Relaxed structures: amorphous SiO2/HfO2 with an oxide layer of 50% Pa and 50% Ti

Each slab has the added oxide between SiO2 below and HfO2 above. Learned potentials melted, quenched and relaxed it. DFT then relaxed only its middle, for up to 12 steps.

A slab (Hf24O114Pa4Si24Ti4), relaxed in r2SCAN:
170
Lattice="10.5 0 0 0 10.5 0 0 0 29" pbc="T T F"
O 3.003 5.303 5.093
O 2.218 7.992 5.126
O 0.328 6.162 5.326
O 0.389 10.054 5.363
O 3.948 2.685 5.647
Si 1.937 6.441 5.631
O 3.007 0.001 5.656
O 8.006 0.011 5.784
Si 4.059 4.326 5.939
O 5.602 4.932 5.873
O 9.13 8.247 5.852
Si 1.809 9.397 5.888
O 8.254 5.712 6.091
Si 9.46 9.825 6.147
Si 9.542 6.713 6.204
Si 3.913 1.186 6.365
O 5.473 0.71 6.521
Si 6.841 5.403 6.87
Si 6.946 0.243 7.027
O 2.064 6.485 7.256
O 3.537 4.511 7.42
O 1.465 8.93 7.451
O 9.767 10.467 7.637
O 6.519 6.773 7.694
O 10.076 6.903 7.731
O 3.166 1.264 7.811
O 7.048 4.171 7.926
O 6.835 9.361 7.897
O 7.665 1.368 7.979
Si 1.074 7.456 8.091
Si 9.141 1.09 8.653
Si 6.793 7.977 8.753
O 10.055 2.446 8.889
O 5.334 1.961 8.968
Si 3.426 4.555 8.99
Si 6.168 3.368 9.103
Si 3.969 1.108 9.22
O 2.157 3.568 9.246
O 4.392 10.071 9.405
O 4.909 4.276 9.585
O 3.203 6.017 9.596
O 8.24 8.089 9.577
O 0.926 7.377 9.701
Si 0.634 3.324 9.789
O 5.696 8.012 9.949
O 8.967 0.247 10.014
O 0.102 4.832 10.031
O 7.192 3.17 10.324
O 3.078 1.423 10.524
Si 4.641 9.064 10.639
Si 8.712 9.248 10.624
Si 0.512 6.228 10.792
O 3.327 8.185 10.991
Si 3.27 6.591 11.103
O 0.816 2.55 11.199
O 10.056 8.947 11.506
Si 2.021 1.607 11.744
O 1.855 6.12 11.739
O 7.51 9.477 11.688
Si 7.069 3.04 11.932
O 4.548 6.074 11.946
O 9.796 6.381 11.851
O 4.87 9.854 12.046
O 1.333 0.222 12.228
O 6.974 1.508 12.404
O 5.693 3.742 12.459
O 8.385 3.754 12.498
Si 0.031 9.901 12.744
Si 7.636 0.103 12.851
O 2.831 2.204 12.996
Ti 9.568 5.004 13.037
O 9.228 0.327 13.087
Si 5.164 5.132 13.095
O 0.677 4.378 13.633
O 6.359 5.735 13.985
O 3.874 4.858 14.111
O 6.779 10.096 14.139
O 0.428 9.205 14.167
Pa 4.604 10.104 14.18
O 4.186 7.945 14.427
Hf 3.268 3.012 14.748
O 9.057 5.358 14.711
O 4.863 1.783 14.866
O 9.702 2.479 14.9
O 2.796 0.037 15.16
Ti 0.252 3.902 15.348
Hf 7.266 5.513 15.727
Pa 3.377 6.62 15.741
O 1.622 2.75 15.77
O 8.883 0.047 15.944
O 7.86 7.383 16.128
Pa 0.731 10.065 16.135
O 7.013 3.338 16.187
O 1.716 5.325 16.298
O 5.225 10.031 16.364
Hf 8.692 2.102 16.5
O 5.32 5.955 16.488
O 2.548 8.379 16.543
O 4.236 3.639 16.625
Hf 5.459 2.041 16.779
O 9.453 4.068 16.887
Pa 7.728 9.194 17.085
Ti 3.603 9.825 17.416
O 10.127 8.832 17.519
O 7.137 1.033 17.738
O 10.136 1.459 17.734
O 1.856 10.484 17.703
O 3.976 1.176 17.909
O 3.367 6.359 18.136
O 6.283 8.194 18.138
O 7.158 5.512 18.249
Hf 5.001 4.937 18.273
O 0.003 6.26 18.264
Hf 1.733 5.088 18.407
Hf 9.082 4.804 18.7
O 5.705 3.075 18.802
O 3.982 8.935 18.938
O 3.261 3.896 19.125
O 0.412 3.794 19.215
O 8.415 8.604 19.354
O 8.47 3.132 19.53
Hf 10.278 7.834 19.451
Hf 10.363 1.903 19.633
Hf 6.979 7.148 19.646
Hf 7.01 1.74 19.707
Hf 3.552 2.008 19.671
Ti 3.054 7.623 19.834
O 1.583 8.625 19.828
O 1.74 1.239 20.125
O 5.198 6.152 20.072
O 8.736 0.747 20.216
O 1.814 6.129 20.169
O 8.781 6.214 20.192
O 5.212 0.933 20.262
O 3.45 2.138 21.828
O 6.947 2.139 21.824
O 10.448 2.14 21.825
O 3.45 7.386 21.811
O 6.953 7.389 21.81
O 10.457 7.386 21.809
O 3.453 4.857 22.011
O 6.951 4.86 22.003
O 10.452 4.859 22.009
O 3.451 10.111 22.015
O 6.95 10.113 22.019
O 10.453 10.113 22.013
Hf 1.702 0.727 22.307
Hf 5.201 0.728 22.311
Hf 8.702 0.728 22.308
Hf 1.703 5.974 22.291
Hf 5.202 5.976 22.29
Hf 8.702 5.977 22.289
Hf 3.452 3.392 23.41
Hf 6.951 3.395 23.405
Hf 10.45 3.393 23.407
Hf 3.451 8.635 23.399
Hf 6.952 8.637 23.401
Hf 10.453 8.636 23.397
O 1.697 2.093 23.782
O 5.203 2.096 23.785
O 8.699 2.099 23.78
O 1.702 4.536 23.825
O 5.203 4.541 23.825
O 8.699 4.542 23.823
O 1.701 7.338 23.767
O 5.205 7.343 23.762
O 8.704 7.344 23.762
O 1.702 9.78 23.829
O 5.198 9.784 23.834
O 8.705 9.784 23.829

A slab (Hf24O114Pa4Si24Ti4), relaxed in r2SCAN:
170
Lattice="10.5 0 0 0 10.5 0 0 0 29" pbc="T T F"
O 0.218 3.483 5.148
O 7.656 1.917 5.221
O 2.867 2.865 5.186
O 5.545 3.432 5.152
O 0.972 0.906 5.284
O 0.403 8.743 5.341
O 8.999 10.304 5.341
O 10.279 6.094 5.458
O 8.203 4.44 5.557
Si 1.363 2.436 5.675
Si 7.058 3.302 5.769
Si 9.795 4.607 5.908
O 2.228 7.192 5.871
Si 0.024 10.211 5.862
Si 4.264 2.882 6.032
Si 7.805 0.562 6.086
Si 0.621 7.326 6.081
O 6.435 10.212 6.082
O 4.045 9.175 6.331
O 4.459 1.349 6.561
Si 3.308 7.849 6.879
Si 5.028 10.358 6.864
O 4.31 6.599 7.169
O 1.403 2.57 7.296
O 6.815 3.069 7.34
O 4.238 3.925 7.289
O 10.083 4.404 7.52
O 0.079 10.281 7.5
O 8.265 0.832 7.631
O 2.075 5.135 7.701
O 0.199 7.421 7.666
Si 3.682 5.298 7.923
Si 1.043 3.939 8.096
O 2.537 8.238 8.268
O 5.268 10.115 8.443
Si 9.358 0.05 8.552
Si 6.989 3.641 8.871
Si 1.155 7.725 8.924
O 6.465 7.819 8.936
O 7.01 5.273 9.128
O 8.202 9.555 9.152
Si 6.531 9.414 9.295
O 8.392 3.125 9.465
O 4.025 5.12 9.539
O 5.665 3.041 9.637
O 0.61 3.472 9.604
O 9.962 1.029 9.694
O 0.286 8.753 9.842
O 1.479 6.509 9.94
Si 7.192 6.714 9.878
Si 9.787 2.607 10.078
O 8.768 7.021 10.223
Si 4.655 3.947 10.539
O 6.184 9.842 10.796
Si 9.759 8.083 10.953
O 3.315 3.358 11.323
O 6.489 6.976 11.308
O 9.583 2.517 11.682
O 5.632 4.529 11.671
O 9.191 9.383 11.72
Pa 1.994 5.985 11.937
O 1.581 1.27 11.972
O 3.906 7.011 12.03
O 4.393 1.159 12.111
O 0.135 7.385 12.141
O 0.364 4.665 12.166
Si 3.005 1.978 12.311
Ti 5.992 0.167 12.424
Si 5.438 7.22 12.501
O 7.569 0.783 12.742
Pa 10.113 0.443 12.768
O 7.971 4.51 13.056
Si 6.346 4.649 13.137
Ti 9.664 3.818 13.162
O 5.633 8.721 13.194
O 5.891 6.143 13.645
O 1.325 9.619 13.712
O 1.76 6.471 13.82
O 2.867 2.433 13.9
O 5.688 3.516 14.034
O 10.116 2.108 14.058
Hf 0.209 7.803 14.312
O 5.361 0.487 14.508
O 9.477 9.626 14.569
O 0.164 4.335 14.776
Ti 5.511 9.271 15.034
O 9.217 6.845 15.236
Hf 4.669 2.393 15.258
Hf 2.213 9.789 15.547
Pa 1.083 2.797 15.646
O 7.098 9.069 15.743
O 1.234 8.167 15.9
O 3.991 8.657 15.867
O 0.912 0.829 15.995
O 3.215 3.761 16.14
Ti 8.67 9.959 16.233
O 3.462 0.993 16.26
O 8.373 1.171 16.251
O 8.227 4.584 16.349
Si 8.962 5.992 16.57
O 6.042 2.709 16.689
Hf 7.928 2.86 17.302
O 10.366 5.789 17.388
O 10.16 2.803 17.534
O 5.018 6.271 17.742
O 8.139 6.896 17.736
O 9.937 9.082 17.701
O 2.485 6.296 17.776
O 2.313 9.634 17.77
Hf 3.637 4.639 17.88
Hf 3.607 7.962 18.131
O 7.772 9.628 18.076
O 4.943 9.693 18.098
Hf 3.57 0.757 18.227
O 4.101 2.694 18.369
Si 8.579 8.268 18.603
O 1.916 4.109 18.942
O 7.088 4.277 18.9
O 7.157 1.48 18.955
O 1.844 1.097 19.201
Pa 0.809 6.085 19.186
Hf 0.721 9.736 19.213
Hf 6.211 6.205 19.339
Hf 0.454 2.624 19.367
Hf 6.365 10.009 19.427
Hf 5.772 2.822 19.466
O 1.896 8.002 19.522
O 7.257 8.013 19.705
O 4.715 4.673 19.845
O 4.649 7.74 19.843
O 9.782 7.965 19.787
O 4.812 0.906 19.947
O 9.955 0.86 19.866
O 10.01 4.437 19.901
O 0.628 2.702 21.512
O 5.877 2.701 21.511
O 0.629 6.203 21.514
O 5.879 6.203 21.513
O 0.629 9.701 21.512
O 5.879 9.701 21.513
O 3.35 2.7 21.707
O 8.601 2.699 21.706
O 3.35 6.198 21.708
O 8.601 6.199 21.708
O 3.351 9.697 21.708
O 8.6 9.699 21.708
Hf 4.464 0.949 21.995
Hf 9.714 0.949 21.995
Hf 4.464 4.448 21.996
Hf 9.716 4.448 21.996
Hf 4.465 7.949 21.997
Hf 9.715 7.95 21.996
Hf 1.878 2.697 23.096
Hf 7.128 2.697 23.096
Hf 1.878 6.197 23.098
Hf 7.129 6.197 23.098
Hf 1.879 9.696 23.098
Hf 7.128 9.697 23.096
O 3.024 0.947 23.518
O 8.274 0.947 23.519
O 0.583 0.951 23.469
O 5.832 0.952 23.469
O 3.024 4.447 23.521
O 8.274 4.447 23.52
O 0.582 4.451 23.47
O 5.833 4.451 23.468
O 3.023 7.945 23.52
O 8.273 7.947 23.52
O 0.582 7.953 23.472
O 5.832 7.951 23.471

A slab (Hf24O114Pa4Si24Ti4), relaxed in r2SCAN:
170
Lattice="10.5 0 0 0 10.5 0 0 0 29" pbc="T T F"
O 1.528 5.65 5.106
O 10.086 7.745 5.205
O 4.692 8.739 5.246
O 2.357 2.89 5.307
O 7.409 8.107 5.293
O 2.846 0.21 5.354
O 0.362 1.265 5.381
O 3.949 4.829 5.731
O 2.122 8.178 5.725
Si 0.961 7.053 5.787
O 8.904 10.155 5.775
Si 1.901 1.433 5.869
Si 2.369 4.428 5.86
Si 8.849 8.543 5.926
O 8.444 2.309 6.006
O 6.804 4.389 6.019
Si 3.306 9.261 5.953
Si 5.981 8.136 6.057
Si 9.491 1.085 6.226
Si 5.364 5.053 6.5
O 5.612 6.641 6.54
Si 8.04 3.655 6.83
O 9.398 4.539 7.082
O 1.598 4.3 7.316
O 0.579 6.617 7.304
O 6.166 9.104 7.365
O 1.927 1.31 7.502
O 8.875 8.168 7.5
O 3.611 9.394 7.552
O 9.86 1.13 7.814
Si 0.256 5.11 7.819
O 5.057 4.369 7.931
O 7.438 3.297 8.307
Si 4.966 9.235 8.443
Si 0.757 1.27 8.618
Si 6.107 3.845 9.042
Si 8.615 8.048 9.078
O 7.982 6.565 9.216
O 5.259 0.047 9.299
O 0.108 5.065 9.435
O 4.701 7.953 9.435
O 0.878 2.56 9.6
O 1.075 10.477 9.597
O 3.245 1.662 9.757
O 5.643 2.57 9.805
O 10.058 8.036 9.756
O 2.098 7.636 9.989
O 7.678 9.03 10.017
Si 4.772 1.326 10.133
O 6.316 4.941 10.187
Si 3.613 7.255 10.42
O 3.717 5.604 10.525
Si 7.474 5.927 10.613
Si 2.102 2.339 10.66
Si 0.708 7.77 10.814
Si 10.266 5.026 11.015
Si 1.659 10.264 11.123
O 8.677 5.091 11.31
O 3.223 9.826 11.335
O 2.776 3.433 11.597
O 7.046 7.096 11.633
Si 7.192 8.732 11.582
O 4.959 1.168 11.718
O 0.361 6.425 11.667
O 1.521 1.248 11.773
O 0.815 9.059 11.796
O 0.248 3.856 12.015
O 5.729 9.261 12.01
O 3.831 7.35 12.063
Si 3.922 5.683 12.178
Si 4.492 10.244 12.316
O 8.231 9.258 12.686
O 5.267 5.154 12.857
Ti 1.735 3.57 13.14
O 2.701 5.231 13.207
O 4.089 0.039 13.83
O 7.742 4.52 14.32
O 7.731 0.991 14.424
O 2.136 2.268 14.432
Pa 9.491 5.756 14.421
O 8.023 7.082 14.404
Ti 8.064 9.717 14.505
O 0.815 4.515 14.565
O 0.642 7.249 14.651
Pa 6.004 5.914 14.771
O 4.106 6.698 14.978
Hf 2.275 6.052 15.217
Ti 3.322 0.895 15.28
O 6.558 9.22 15.435
O 9.494 3.067 15.573
O 9.509 9.491 15.649
Pa 7.49 2.721 15.718
O 2.242 10.035 15.653
O 5.773 3.87 15.786
Hf 0.85 8.746 16.131
O 4.998 1.147 16.321
Hf 0.895 2.924 16.29
O 2.306 4.585 16.545
O 9.52 5.692 16.548
O 6.342 6.347 16.706
O 2.699 1.958 16.852
O 1.965 7.175 16.851
O 0.15 1.246 17.119
Hf 6.187 10.11 17.124
O 7.713 1.021 17.196
O 7.716 3.908 18.023
Hf 9.382 0.145 18.114
O 0.48 3.833 18.123
O 0.388 9.127 18.064
O 7.7 9.207 18.183
O 4.447 9.836 18.162
Pa 4.062 2.089 18.408
O 4.198 4.485 18.37
Ti 9.38 5.322 18.356
Hf 2.211 5.456 18.435
Hf 6.029 5.406 18.454
O 0.289 6.386 18.94
O 8.053 6.407 18.951
O 5.961 1.849 19.115
O 5.618 7.171 19.322
O 2.716 7.173 19.394
O 9.363 1.622 19.526
O 2.318 1.839 19.478
Hf 4.163 8.624 19.712
Hf 7.642 2.91 19.82
Hf 0.841 8.197 19.805
Hf 0.648 2.84 19.92
Hf 7.503 8.17 19.858
O 9.368 4.189 20.145
O 2.029 4.416 20.138
O 6.264 4.365 20.185
O 9.418 9.137 20.157
O 2.348 9.516 20.202
O 5.978 9.474 20.271
O 0.652 0.875 21.784
O 4.153 0.874 21.786
O 7.655 0.876 21.785
O 0.655 6.123 21.784
O 4.154 6.124 21.781
O 7.653 6.126 21.783
O 0.658 3.598 21.98
O 4.156 3.597 21.981
O 7.656 3.599 21.979
O 0.66 8.849 21.982
O 4.156 8.847 21.981
O 7.656 8.849 21.98
Hf 2.406 4.712 22.268
Hf 5.906 4.713 22.267
Hf 9.407 4.712 22.266
Hf 2.409 9.962 22.271
Hf 5.906 9.963 22.27
Hf 9.408 9.962 22.268
Hf 0.656 2.126 23.369
Hf 4.156 2.127 23.37
Hf 7.656 2.127 23.369
Hf 0.657 7.376 23.368
Hf 4.156 7.375 23.368
Hf 7.655 7.376 23.368
O 2.404 0.834 23.74
O 5.906 0.834 23.74
O 9.406 0.83 23.741
O 2.408 6.083 23.738
O 5.904 6.083 23.738
O 9.405 6.08 23.738
O 2.406 3.275 23.798
O 5.907 3.274 23.795
O 9.406 3.272 23.791
O 2.407 8.524 23.8
O 5.906 8.524 23.796
O 9.407 8.521 23.791

A slab (Hf24O114Pa4Si24Ti4), relaxed in r2SCAN:
170
Lattice="10.5 0 0 0 10.5 0 0 0 29" pbc="T T F"
O 2.196 9.582 5.027
O 3.457 1.497 5.166
O 4.907 9.695 5.186
O 2.229 6.995 5.312
O 3.56 4.339 5.409
O 10.252 8.343 5.542
Si 3.481 10.419 5.597
Si 1.383 8.343 5.746
O 7.583 8.795 5.797
Si 3.714 2.834 6.096
Si 2.72 5.62 6.076
O 10.402 2.577 6.307
Si 6.082 9.27 6.262
O 9.355 0.16 6.382
O 1.267 4.969 6.396
Si 9.071 9.065 6.453
O 5.261 2.635 6.616
O 6.335 0.138 7.077
Si 0.986 3.529 7.071
O 5.471 8.047 7.126
Si 9.438 1.567 7.163
O 2.467 2.821 7.193
O 3.37 10.364 7.238
O 7.912 2.169 7.316
O 3.667 6.087 7.322
Si 6.341 1.71 7.433
O 1.453 8.596 7.352
O 9.073 8.654 8.042
Si 4.519 7.212 8.135
Si 2.511 9.425 8.255
O 0.241 3.894 8.444
O 10.253 1.353 8.557
O 9.43 6.233 8.782
O 3.45 8.221 8.846
O 5.921 1.8 8.963
O 5.494 6.527 9.203
Si 9.081 7.721 9.351
O 1.717 10.227 9.385
Si 10.015 4.875 9.489
Si 0.639 0.868 9.831
O 7.575 8.073 9.972
O 8.714 4.112 10.131
O 10.304 7.947 10.431
O 1.54 2.013 10.532
Si 5.687 2.159 10.483
Si 6.283 7.18 10.465
O 0.59 5.234 10.627
O 4.128 1.979 10.782
O 6.167 3.678 10.784
O 10.16 0.324 11.007
Si 7.515 4.475 11.145
O 7.117 6.025 11.183
O 6.587 1.2 11.416
O 5.058 7.742 11.409
Si 2.764 2.285 11.568
O 2.322 6.883 11.697
Si 0.747 7.548 11.728
O 2.691 3.846 11.988
Ti 1.184 4.791 12.353
Si 3.891 7.049 12.365
O 0.938 8.998 12.439
Si 10.301 10.155 12.478
O 10.498 3.464 12.62
O 7.921 4.363 12.709
O 10.404 6.537 12.719
O 4.581 5.634 12.815
O 8.89 9.499 12.89
Si 6.671 1.332 13.03
O 2.741 1.429 12.956
O 8.144 1.805 13.506
O 5.601 2.481 13.493
O 3.567 7.956 13.637
O 6.448 10.304 13.561
O 0.186 0.721 13.652
O 7.298 7.647 13.678
Ti 5.298 4.276 13.864
Si 7.629 9.223 13.858
Ti 9.792 2.483 13.969
Pa 8.588 5.933 14.053
O 1.575 5.113 14.246
Ti 2.064 1.095 14.615
O 0.916 2.603 15
O 9.313 4.074 15.023
O 6.699 4.793 14.991
O 2.142 9.804 14.962
Si 3.174 8.556 15.085
O 4.142 4.352 15.23
O 7.965 9.414 15.454
O 4.605 9.226 15.559
O 9.295 6.777 15.743
O 9.113 1.628 15.974
O 2.952 1.881 16.043
Pa 1.966 4.242 16.019
O 2.625 7.46 16.126
O 6.024 6.824 16.424
Hf 8.015 3.284 16.452
O 6.102 2.948 16.673
Hf 5.457 4.963 16.881
Pa 6.069 8.755 16.889
Pa 9.456 10.357 16.971
O 0.897 0.375 17.357
O 8.133 4.98 17.534
O 3.556 5.29 17.545
O 0.853 5.64 17.492
O 7.197 0.03 17.717
Hf 9.525 6.645 17.807
O 1.324 3.169 17.868
O 4.441 0.312 18.023
O 8.136 8.215 17.967
Hf 2.618 1.523 18.11
Hf 2.466 7.051 18.147
O 0.565 8.152 18.089
O 4.239 8.155 18.184
O 7.925 2.535 18.357
O 4.21 2.83 18.363
Hf 5.973 1.702 18.541
O 5.849 5.088 18.878
O 9.485 0.015 19.08
O 9.568 5.529 19.517
O 2.398 0.181 19.619
Hf 7.927 4.134 19.594
Hf 0.782 4.247 19.615
Hf 4.086 4.333 19.684
O 2.42 5.557 19.731
Hf 0.721 9.435 19.685
Hf 7.714 9.417 19.732
Hf 4.276 9.547 19.673
O 6.064 0.266 19.993
O 2.451 8.203 20.031
O 6.071 8.26 20.068
O 2.446 2.966 20.15
O 6.089 2.992 20.175
O 9.627 3.094 20.177
O 9.495 8.321 20.237
O 0.776 4.166 21.79
O 4.275 4.164 21.792
O 7.778 4.166 21.791
O 0.776 9.414 21.772
O 4.273 9.413 21.772
O 7.775 9.413 21.774
O 0.778 1.643 21.981
O 4.28 1.64 21.981
O 7.779 1.642 21.982
O 0.776 6.887 21.973
O 4.277 6.888 21.975
O 7.777 6.887 21.974
Hf 2.529 2.756 22.277
Hf 6.028 2.756 22.277
Hf 9.528 2.758 22.277
Hf 2.527 8.005 22.257
Hf 6.028 8.004 22.257
Hf 9.528 8.003 22.257
Hf 0.778 0.168 23.36
Hf 4.278 0.166 23.36
Hf 7.779 0.168 23.361
Hf 0.777 5.424 23.37
Hf 4.277 5.425 23.371
Hf 7.777 5.424 23.371
O 2.525 4.132 23.745
O 6.027 4.133 23.745
O 9.526 4.132 23.746
O 2.528 9.379 23.725
O 6.026 9.379 23.724
O 9.53 9.377 23.725
O 2.529 1.318 23.796
O 6.03 1.317 23.799
O 9.528 1.316 23.799
O 2.526 6.574 23.79
O 6.027 6.574 23.792
O 9.527 6.573 23.792

A slab (Hf24O114Pa4Si24Ti4), relaxed in r2SCAN:
170
Lattice="10.5 0 0 0 10.5 0 0 0 29" pbc="T T F"
O 2.8 1.732 5.138
O 3.78 4.45 5.231
O 2.109 9.531 5.37
O 5.702 6.305 5.486
O 2.849 6.98 5.563
Si 3.501 2.99 5.92
Si 4.111 5.93 5.882
O 8.087 7.658 5.956
Si 2.239 0.499 6.068
Si 1.842 8.138 6.212
O 0.204 7.961 6.268
O 4.866 2.257 6.41
O 8.111 5.045 6.359
Si 7.133 6.383 6.358
O 0.777 1.049 6.495
O 9.102 10.183 6.473
Si 9.228 8.556 6.726
O 8.94 2.442 6.783
Si 9.775 1.052 7.083
O 2.535 3.349 7.185
O 3.264 0.193 7.35
Si 8.142 3.76 7.384
O 4.159 5.885 7.506
O 6.579 3.515 7.662
O 2.259 8.384 7.781
Si 5.511 2.351 7.884
O 6.653 6.576 7.9
O 4.837 8.443 7.914
Si 3.508 9.333 8.244
Si 5.133 6.892 8.349
O 8.918 8.432 8.316
O 6.283 1.079 8.53
O 9.939 0.973 8.702
Si 2.794 3.078 8.754
O 8.663 4.085 8.895
O 4.367 2.756 8.953
O 1.878 1.866 9.236
O 2.674 4.455 9.568
Si 0.424 1.585 9.84
O 3.649 9.809 9.757
O 4.579 6.38 9.868
Si 8.613 8.81 9.872
Si 6.926 1.002 10.02
O 7.883 10.236 10.003
O 10.33 2.981 10.374
Si 8.816 3.51 10.363
O 7.727 2.317 10.521
Si 3.653 5.205 10.647
O 7.595 7.789 10.65
O 9.986 8.94 10.703
O 5.662 0.768 10.984
Si 4.549 10.109 11.072
O 0.592 0.77 11.218
O 8.801 4.658 11.484
O 5.272 8.74 11.509
O 4.537 4.205 11.587
O 2.412 5.586 11.706
Si 6.557 7.852 11.914
O 3.509 0.165 12.148
O 10.156 6.883 12.056
Si 0.063 8.447 12.142
O 1.678 8.718 12.209
O 1.673 2.901 12.391
O 6.132 6.353 12.382
Si 0.678 1.617 12.623
Si 9.529 5.541 12.618
Si 1.887 4.478 12.777
O 9.691 1.976 13.139
O 6.745 3.003 13.065
Si 2.447 9.88 13.052
Ti 5.116 3.731 13.325
O 0.363 4.848 13.346
O 7.175 8.3 13.363
O 10.021 9.074 13.532
O 1.409 0.529 13.608
Ti 7.984 2.011 13.941
O 8.521 5.659 13.861
O 2.96 4.507 13.984
Ti 6.745 6.366 14.144
O 7.08 0.485 14.193
O 3.247 9.276 14.308
O 5.619 4.965 14.547
O 4.409 2.546 14.662
O 1.046 2.811 15.449
O 8.43 2.921 15.428
O 6 7.442 15.465
Pa 6.894 9.339 15.505
Pa 10.033 4.27 15.729
Pa 10.415 9.363 15.677
O 8.705 8.218 15.783
Pa 3.018 3.403 15.873
O 1.633 8.181 16.129
Ti 3.07 9.382 16.127
O 8.812 0.204 16.18
O 1.81 0.18 16.258
O 4.947 10.155 16.3
O 1.63 5.087 16.353
O 8.691 5.556 16.388
O 3.33 1.817 17.816
O 3.731 4.383 17.847
O 6.942 9.694 17.941
O 6.851 1.684 18.009
O 10.266 4.378 18.019
O 10.431 9.678 18.004
O 10.405 1.702 18.067
O 3.45 6.932 18.071
O 10.386 6.928 18.124
O 6.859 7.016 18.108
O 3.291 9.706 18.13
Hf 5.166 0.517 18.234
O 6.829 4.517 18.173
Hf 8.628 0.605 18.267
Hf 1.628 5.917 18.264
Hf 1.615 0.6 18.39
Hf 8.565 5.839 18.401
Hf 5.212 5.856 18.474
Hf 3.425 3.191 19.539
Hf 6.863 3.119 19.564
Hf 10.367 3.138 19.59
Hf 3.399 8.356 19.634
Hf 6.915 8.443 19.585
Hf 10.387 8.396 19.601
O 5.074 2.039 19.729
O 1.697 2.092 19.805
O 8.62 2.066 19.766
O 1.657 7.345 19.83
O 1.711 4.632 19.866
O 5.158 7.303 19.926
O 8.632 7.339 19.87
O 5.18 9.854 19.938
O 8.669 4.576 20.048
O 1.587 9.877 20.041
O 8.639 9.874 19.962
O 5.068 4.601 20.066
O 3.392 3.47 21.689
O 6.892 3.469 21.691
O 10.392 3.471 21.693
O 3.393 8.719 21.69
O 6.892 8.719 21.691
O 10.391 8.72 21.689
O 3.392 0.746 21.886
O 6.893 0.747 21.888
O 10.392 0.747 21.887
O 3.392 5.997 21.888
O 6.894 5.996 21.887
O 10.393 5.998 21.884
Hf 1.642 4.884 22.175
Hf 5.142 4.884 22.175
Hf 8.643 4.884 22.175
Hf 1.641 10.134 22.172
Hf 5.142 10.133 22.174
Hf 8.641 10.135 22.174
Hf 3.393 2.22 23.273
Hf 6.892 2.221 23.275
Hf 10.393 2.22 23.275
Hf 3.393 7.47 23.275
Hf 6.894 7.469 23.274
Hf 10.393 7.469 23.273
O 1.645 3.514 23.647
O 5.138 3.515 23.648
O 8.639 3.516 23.649
O 1.64 8.764 23.645
O 5.142 8.764 23.648
O 8.641 8.764 23.647
O 1.641 1.073 23.698
O 5.142 1.074 23.699
O 8.643 1.075 23.7
O 1.641 6.324 23.7
O 5.143 6.324 23.699
O 8.645 6.323 23.7
